Relaxed surfaces of Nd2Bi (I4/mmm)

Miller indices refer to the conventional cell with roughly a = 4.6 Å, c = 17.9 Å. A slab's termination, or an adsorbate's site, needn't be the most stable one. Unless it was free, the lattice is the bulk crystal's, which may come from another functional.

A (001) slab (4 Bi and 8 Nd atoms, net moment 1.7 μB), relaxed in r2SCAN+rVV10:
12
Lattice="4.5919 0 0 0 4.5919 0 0 0 31.0232" pbc="T T F"
Nd 0 0 7.966
Bi 2.296 2.296 8.437
Nd 2.296 0 10.977
Nd 0 2.296 10.977
Bi 2.296 2.296 13.503
Nd 0 0 14.247
Nd 2.296 2.296 16.776
Bi 0 0 17.52
Nd 2.296 0 20.046
Nd 0 2.296 20.046
Bi 0 0 22.586
Nd 2.296 2.296 23.057

A (112) slab (8 Bi and 16 Nd atoms, net moment 8.9 μB), relaxed in r2SCAN+rVV10:
24
Lattice="6.4939 0 0 0 9.5866 0 0 0 26.0491" pbc="T T F"
Bi 0 2.451 7.715
Nd 3.247 3.047 8.247
Nd 1.588 9.191 8.327
Nd 4.906 9.191 8.327
Nd 0 5.443 9
Bi 3.247 6.238 8.979
Bi 3.247 1.21 10.848
Nd 0 1.981 11.054
Nd 1.611 7.923 11.459
Nd 4.882 7.923 11.459
Nd 3.247 4.372 11.907
Bi 0 5.056 12.225
Bi 0 0.132 13.824
Nd 3.247 0.816 14.142
Nd 1.611 6.851 14.59
Nd 4.882 6.851 14.59
Nd 0 3.207 14.995
Bi 3.247 3.978 15.201
Nd 0 9.331 17.05
Bi 3.247 8.537 17.071
Nd 1.588 5.584 17.722
Nd 4.906 5.584 17.722
Nd 3.247 2.141 17.803
Bi 0 2.737 18.335

A (110) slab (8 Bi and 16 Nd atoms, net moment 5 μB), relaxed in r2SCAN+rVV10 with the first 12 atoms held:
24
Lattice="6.4939 0 0 -3.2469 9.02 0 0 0 26.8843" pbc="T T F"
Nd 1.623 0 11.007
Nd 4.87 0 11.007
Bi 3.247 2.496 12.63
Nd 0 3.242 12.63
Nd 3.247 5.778 12.63
Bi 0 6.524 12.63
Nd 1.623 0 14.254
Nd 4.87 0 14.254
Bi 0 2.496 15.877
Nd 3.247 3.242 15.877
Nd 0 5.778 15.877
Bi 3.247 6.524 15.877
Nd 1.602 0 7.724
Nd 4.892 0 7.724
Bi 0 2.525 9.291
Bi 3.247 6.495 9.291
Nd 3.247 3.196 9.519
Nd 0 5.824 9.519
Nd 1.655 0 17.686
Nd 4.839 0 17.686
Nd 0 3.281 18.939
Nd 3.247 5.739 18.939
Bi 3.247 2.543 19.187
Bi 0 6.477 19.187

A (114) slab (8 Bi and 16 Nd atoms, net moment 10.9 μB), relaxed in r2SCAN+rVV10:
24
Lattice="6.4939 0 0 3.2469 11.1144 0 0 0 24.5781" pbc="T T F"
Nd 6.494 4.778 7.988
Bi 3.247 5.415 8.131
Nd 4.909 8.392 8.26
Nd 8.079 8.392 8.26
Bi 3.247 0.168 8.405
Nd 6.494 0.669 9.035
Nd 3.247 2.804 10.304
Bi 6.494 3.393 10.882
Nd 4.874 6.374 10.94
Nd 8.114 6.374 10.94
Bi 3.247 9.304 11.122
Nd 6.494 9.977 11.518
Nd 6.494 0.87 13.06
Bi 3.247 1.542 13.456
Nd 1.62 4.472 13.638
Nd 4.874 4.472 13.638
Bi 6.494 7.453 13.696
Nd 3.247 8.043 14.274
Nd 6.494 10.177 15.543
Bi 3.247 10.678 16.173
Nd 1.585 2.454 16.318
Nd 4.909 2.454 16.318
Bi 3.247 5.431 16.447
Nd 6.494 6.069 16.59
